Relaxed structures: P63/mmc Os(10-10) on Fm-3m ThP(100)

3 cells of Os(10-10) on 2 of ThP(100), with [0001] along [011]; the film is strained by +1.1% and −4.1% in the plane and +0.9% along its normal. The learned potential PET-MAD placed the film on the substrate, for up to three pairs of terminations. DFT then relaxed up to 6 Å on each side of the interface, with the rest of the substrate held and the rest of the film rigid, and the same atoms of each slab alone.

The interface (Os30P8Th8), relaxed in r2SCAN+rVV10:
46
Lattice="4.1397 0 0 0 8.2794 0 0 0 34.56" pbc="T T F"
P 0.01 4.136 6.663
P 0.01 8.276 6.663
Th 2.078 2.066 6.868
Th 2.078 6.206 6.868
P 2.072 2.07 9.645
P 2.072 6.209 9.645
Th 0.003 0.001 9.656
Th 0.003 4.141 9.656
Th 2.068 6.209 12.501
P 4.138 0.021 12.582
Th 2.068 2.069 12.598
P 4.138 4.118 12.582
P 2.064 6.208 15.233
Th 4.134 4.184 15.566
Th 4.134 8.233 15.566
P 2.064 2.068 15.653
Os 2.062 6.208 17.524
Os 2.062 0.722 17.715
Os 2.062 3.414 17.715
Os 4.132 2.068 18.501
Os 4.131 4.867 18.549
Os 4.131 7.549 18.549
Os 2.062 2.068 20.091
Os 2.062 4.83 20.079
Os 2.062 7.584 20.079
Os 4.131 0.679 20.87
Os 4.131 3.456 20.87
Os 4.131 6.208 20.883
Os 2.062 0.686 22.462
Os 2.062 3.451 22.462
Os 2.062 6.208 22.481
Os 4.131 2.069 23.279
Os 4.131 4.828 23.279
Os 4.131 7.588 23.279
Os 2.061 2.065 24.886
Os 2.061 4.825 24.886
Os 2.061 7.585 24.886
Os 4.131 0.687 25.683
Os 4.131 3.446 25.683
Os 4.131 6.206 25.683
Os 2.061 0.688 27.255
Os 2.061 3.448 27.255
Os 2.061 6.208 27.255
Os 4.127 2.068 27.945
Os 4.127 4.828 27.945
Os 4.127 7.587 27.945

The strained slab of P63/mmc Os(10-10) alone (Os30), relaxed in r2SCAN+rVV10:
30
Lattice="4.1397 0 0 0 8.2794 0 0 0 24" pbc="T T F"
Os 2.06 0.689 6.869
Os 2.06 3.449 6.869
Os 2.06 6.209 6.869
Os 4.13 2.069 7.606
Os 4.13 4.829 7.606
Os 4.13 7.589 7.606
Os 2.06 2.069 9.179
Os 2.06 4.829 9.179
Os 2.06 7.588 9.179
Os 4.13 0.689 9.993
Os 4.13 3.449 9.993
Os 4.13 6.209 9.993
Os 2.06 0.689 11.573
Os 2.06 3.449 11.573
Os 2.06 6.209 11.573
Os 4.13 2.07 12.392
Os 4.13 4.829 12.392
Os 4.13 7.589 12.392
Os 2.059 2.066 13.999
Os 2.059 4.826 13.999
Os 2.059 7.586 13.999
Os 4.13 0.688 14.796
Os 4.13 3.447 14.796
Os 4.13 6.207 14.796
Os 2.059 0.689 16.368
Os 2.059 3.449 16.368
Os 2.059 6.209 16.368
Os 4.125 2.069 17.058
Os 4.125 4.829 17.058
Os 4.125 7.588 17.058
